Relaxed structures from a DFT study of one Li atom on free-standing monolayer 1H-MoSe2 with one Mo vacancy

They can include metastable forms and reference structures, such as a clean host or a free molecule. Learned potentials proposed many of the starting structures, and made any amorphous part.

A slab (LiMo26Se54, net moment 1 μB), relaxed in r2SCAN+rVV10:
81
Lattice="14.8664 8.5831 0 -14.8664 8.5831 0 0 0 17" pbc="T T F"
Se -13.099 7.643 6.038
Se -9.835 7.617 6.042
Se 3.32 1.921 6.051
Se -4.934 4.747 6.092
Se -1.64 4.738 6.087
Se -8.232 4.756 6.071
Se 1.644 4.778 6.061
Se 4.95 4.779 6.071
Se 8.248 4.767 6.094
Se -6.573 7.617 6.071
Se -3.285 7.622 6.087
Se -0.005 7.633 6.086
Se 3.286 7.64 6.073
Se 6.59 7.628 6.08
Se 9.89 7.623 6.135
Se 11.573 10.443 6.14
Se -8.241 10.49 6.071
Se -4.95 10.485 6.091
Se -1.647 10.512 6.099
Se 1.627 10.518 6.087
Se 4.954 10.491 6.077
Se 8.265 10.483 6.094
Se 3.33 13.348 6.061
Se -3.335 13.351 6.133
Se -0.03 13.44 6.146
Se 0.025 1.82 6.159
Se 13.263 7.68 6.358
Mo 1.681 2.887 7.724
Mo 4.966 2.865 7.721
Mo -9.882 5.719 7.72
Mo -6.589 5.716 7.737
Mo -3.287 5.714 7.747
Mo 0.004 5.714 7.74
Mo 3.292 5.729 7.73
Mo 6.587 5.721 7.742
Mo -11.462 8.589 7.689
Mo -8.22 8.575 7.728
Mo -4.942 8.57 7.743
Mo -1.646 8.591 7.749
Mo 1.645 8.596 7.739
Mo 4.937 8.583 7.735
Mo -6.612 11.437 7.744
Mo 3.303 11.449 7.733
Mo 6.609 11.443 7.739
Mo 1.728 14.343 7.724
Mo -1.657 2.855 7.769
Mo 9.866 5.705 7.788
Mo 8.211 8.58 7.759
Mo -3.315 11.425 7.765
Mo 9.91 11.436 7.767
Mo -0.008 11.47 7.764
Mo -1.759 14.328 7.826
Mo 11.477 8.568 7.858
Se 0.026 1.817 9.32
Se -13.21 7.701 9.261
Se 8.21 4.746 9.419
Se -8.246 4.767 9.391
Se -4.947 4.773 9.406
Se -1.632 4.764 9.413
Se 1.65 4.765 9.401
Se 4.937 4.764 9.39
Se -9.869 7.623 9.384
Se -6.589 7.618 9.398
Se -3.291 7.622 9.403
Se 0.005 7.628 9.397
Se 3.289 7.632 9.393
Se 6.561 7.623 9.408
Se -11.546 10.487 9.368
Se -8.262 10.482 9.39
Se -4.97 10.467 9.41
Se -1.647 10.491 9.418
Se 1.653 10.503 9.4
Se 4.948 10.493 9.391
Se 8.239 10.493 9.414
Se 0.022 13.416 9.4
Se 3.34 13.358 9.385
Se -3.309 1.93 9.451
Se 9.794 7.608 9.46
Se -3.377 13.301 9.455
Se 12.966 7.55 9.63
Li 0.038 15.551 10.962

A slab (LiMo26Se54, net moment 1 μB), relaxed in r2SCAN+rVV10:
81
Lattice="14.8664 8.5831 0 -14.8664 8.5831 0 0 0 17" pbc="T T F"
Se 13.021 7.516 5.906
Se -3.265 1.897 6.042
Se 9.82 7.589 6.029
Se 4.933 4.734 6.126
Se -8.264 4.772 6.116
Se -4.95 4.774 6.085
Se -1.648 4.825 6.082
Se 1.647 4.751 6.132
Se -6.613 7.625 6.115
Se -3.302 7.644 6.094
Se 0.006 7.648 6.096
Se 3.291 7.632 6.1
Se 6.571 7.612 6.08
Se -8.285 10.474 6.136
Se -4.978 10.478 6.096
Se -1.64 10.508 6.088
Se 1.659 10.511 6.103
Se 4.952 10.497 6.102
Se 8.258 10.488 6.068
Se -6.65 13.318 6.082
Se -3.348 13.309 6.056
Se 0.033 13.413 6.112
Se -0.01 1.902 6.166
Se -9.935 7.635 6.195
Se -11.604 10.456 6.22
Se 3.307 13.371 6.155
Se -13.369 7.742 6.416
Mo 11.52 8.506 7.638
Mo -1.606 2.906 7.7
Mo 9.872 5.702 7.712
Mo 8.229 8.575 7.723
Mo -3.317 11.428 7.741
Mo 9.931 11.428 7.712
Mo -1.708 14.305 7.693
Mo -6.595 5.709 7.764
Mo -3.305 5.735 7.751
Mo 3.301 5.74 7.772
Mo 6.594 5.714 7.755
Mo -0.003 5.75 7.765
Mo -8.227 8.582 7.803
Mo -4.951 8.58 7.761
Mo -1.648 8.601 7.75
Mo 1.648 8.601 7.76
Mo 4.948 8.582 7.752
Mo -9.906 11.433 7.823
Mo -6.618 11.436 7.769
Mo 3.309 11.437 7.779
Mo 6.623 11.433 7.753
Mo 0.005 11.468 7.754
Mo 1.696 14.331 7.84
Mo 4.972 14.277 7.816
Mo 1.651 2.905 7.868
Mo -11.548 8.57 7.909
Se 13.243 7.668 9.206
Se 11.618 10.431 9.317
Se 0.019 1.957 9.428
Se -4.932 4.731 9.401
Se -1.652 4.774 9.407
Se 4.958 4.794 9.437
Se 8.254 4.772 9.409
Se -6.563 7.608 9.436
Se -3.291 7.636 9.412
Se 6.605 7.63 9.403
Se 9.896 7.617 9.355
Se -0.008 7.657 9.418
Se 3.3 7.652 9.422
Se -4.949 10.49 9.417
Se -1.651 10.509 9.406
Se 1.64 10.503 9.425
Se 4.976 10.478 9.418
Se 8.294 10.473 9.388
Se 6.649 13.311 9.435
Se -3.331 13.351 9.371
Se -0.043 13.393 9.402
Se 3.307 1.954 9.522
Se 1.647 4.85 9.454
Se -9.813 7.584 9.484
Se -8.233 10.49 9.46
Se 3.328 13.313 9.471
Se 1.705 16.153 9.638
Li -11.482 8.474 11.094

A slab (LiMo26Se54, net moment 1 μB), relaxed in r2SCAN+rVV10:
81
Lattice="14.8664 8.5831 0 -14.8664 8.5831 0 0 0 17" pbc="T T F"
Se -0.002 2.064 6.823
Se -4.948 4.754 6.84
Se -1.665 4.84 6.836
Se 1.662 4.84 6.836
Se 4.945 4.754 6.84
Se -9.87 7.607 6.838
Se -6.6 7.618 6.839
Se -3.31 7.65 6.837
Se 3.307 7.65 6.837
Se 6.597 7.618 6.839
Se 9.867 7.607 6.837
Se -0.002 7.663 6.835
Se -8.278 10.482 6.837
Se -4.978 10.484 6.837
Se -1.658 10.498 6.839
Se 1.655 10.498 6.839
Se 4.975 10.484 6.837
Se 8.275 10.482 6.837
Se -6.63 13.336 6.838
Se -3.335 13.321 6.841
Se 3.333 13.321 6.841
Se 6.627 13.337 6.838
Se -0.001 13.356 6.845
Se -1.726 16.161 6.831
Se 1.724 16.161 6.831
Se -3.258 1.885 6.862
Se 3.254 1.885 6.863
Li 0 0.04 8.503
Mo -1.631 2.954 8.499
Mo 1.627 2.954 8.5
Mo -6.596 5.709 8.499
Mo 6.593 5.709 8.499
Mo 9.881 5.703 8.499
Mo -3.319 5.751 8.499
Mo -0.002 5.771 8.499
Mo 3.316 5.751 8.499
Mo -11.537 8.507 8.5
Mo 11.534 8.507 8.499
Mo -8.243 8.578 8.499
Mo -4.963 8.585 8.499
Mo -1.655 8.598 8.5
Mo 1.652 8.598 8.5
Mo 4.96 8.585 8.499
Mo 8.239 8.578 8.499
Mo -9.929 11.428 8.5
Mo -6.629 11.434 8.499
Mo -3.327 11.422 8.499
Mo -0.002 11.446 8.5
Mo 3.324 11.422 8.499
Mo 6.626 11.434 8.499
Mo 9.926 11.428 8.499
Mo -1.685 14.267 8.5
Mo 1.682 14.266 8.5
Mo 4.983 14.286 8.499
Se -3.259 1.885 10.137
Se 3.255 1.885 10.137
Se -0.001 2.065 10.177
Se -4.948 4.754 10.159
Se -1.665 4.84 10.163
Se 1.662 4.841 10.163
Se 4.945 4.755 10.159
Se -9.87 7.607 10.161
Se -6.6 7.618 10.16
Se -3.31 7.65 10.162
Se 3.307 7.65 10.161
Se 6.597 7.618 10.159
Se 9.867 7.607 10.161
Se -0.002 7.663 10.164
Se -8.278 10.482 10.162
Se -4.978 10.484 10.162
Se -1.659 10.498 10.16
Se 1.655 10.498 10.16
Se 4.975 10.484 10.162
Se 8.275 10.482 10.162
Se -6.63 13.337 10.161
Se -3.336 13.32 10.158
Se 3.333 13.32 10.158
Se 6.627 13.336 10.161
Se -0.002 13.355 10.157
Se -1.729 16.16 10.17
Se 1.726 16.16 10.17

A slab (LiMo26Se54, net moment 1 μB), relaxed in r2SCAN+rVV10:
81
Lattice="14.8664 8.5831 0 -14.8664 8.5831 0 0 0 17" pbc="T T F"
Se 3.299 1.905 6.844
Se 0.006 1.994 6.833
Se -8.236 4.758 6.837
Se -4.94 4.759 6.837
Se -1.655 4.815 6.839
Se 1.662 4.811 6.841
Se 4.946 4.77 6.838
Se 8.229 4.752 6.835
Se -13.129 7.588 6.829
Se -9.87 7.618 6.841
Se -6.593 7.615 6.836
Se -3.299 7.643 6.839
Se 6.587 7.623 6.837
Se 9.844 7.604 6.837
Se 13.078 7.55 6.823
Se 0.001 7.655 6.838
Se 3.298 7.651 6.836
Se -8.265 10.483 6.839
Se -4.972 10.476 6.837
Se -1.646 10.506 6.84
Se 1.648 10.51 6.837
Se 4.969 10.488 6.839
Se 8.275 10.49 6.84
Se -3.362 13.304 6.835
Se 3.345 13.325 6.837
Se 11.602 10.462 6.862
Se -0.005 13.406 6.864
Mo -4.934 2.856 8.5
Mo -1.602 2.92 8.5
Mo 1.666 2.908 8.5
Mo 4.952 2.861 8.499
Mo -9.881 5.706 8.499
Mo -6.59 5.71 8.499
Mo -3.309 5.741 8.5
Mo 6.592 5.716 8.499
Mo 9.868 5.697 8.5
Mo 0.001 5.757 8.5
Mo 3.311 5.753 8.499
Mo 11.493 8.521 8.501
Mo -11.513 8.576 8.499
Mo -8.23 8.575 8.499
Mo -4.955 8.577 8.499
Mo -1.648 8.601 8.499
Mo 1.649 8.606 8.499
Mo 4.95 8.587 8.499
Mo 8.226 8.58 8.499
Mo -6.621 11.435 8.499
Mo -3.323 11.418 8.5
Mo 3.317 11.431 8.499
Mo 6.623 11.44 8.499
Mo 0.004 11.467 8.499
Mo -1.748 14.28 8.499
Mo 1.734 14.318 8.5
Li -0.029 17.142 8.503
Se 11.602 10.462 10.139
Se -0.005 13.406 10.135
Se 3.299 1.905 10.155
Se 0.008 1.995 10.169
Se -8.236 4.757 10.161
Se -4.941 4.759 10.162
Se -1.655 4.815 10.161
Se 1.663 4.811 10.159
Se 4.945 4.77 10.16
Se 8.229 4.752 10.163
Se -13.13 7.588 10.17
Se -9.869 7.618 10.158
Se -6.593 7.615 10.162
Se -3.299 7.644 10.16
Se 6.587 7.623 10.161
Se 9.843 7.604 10.162
Se 13.078 7.551 10.178
Se 0.001 7.656 10.161
Se 3.298 7.651 10.162
Se -8.265 10.483 10.159
Se -4.972 10.476 10.161
Se -1.645 10.506 10.159
Se 1.649 10.51 10.161
Se 4.969 10.488 10.159
Se 8.274 10.489 10.159
Se -3.362 13.305 10.164
Se 3.345 13.324 10.162
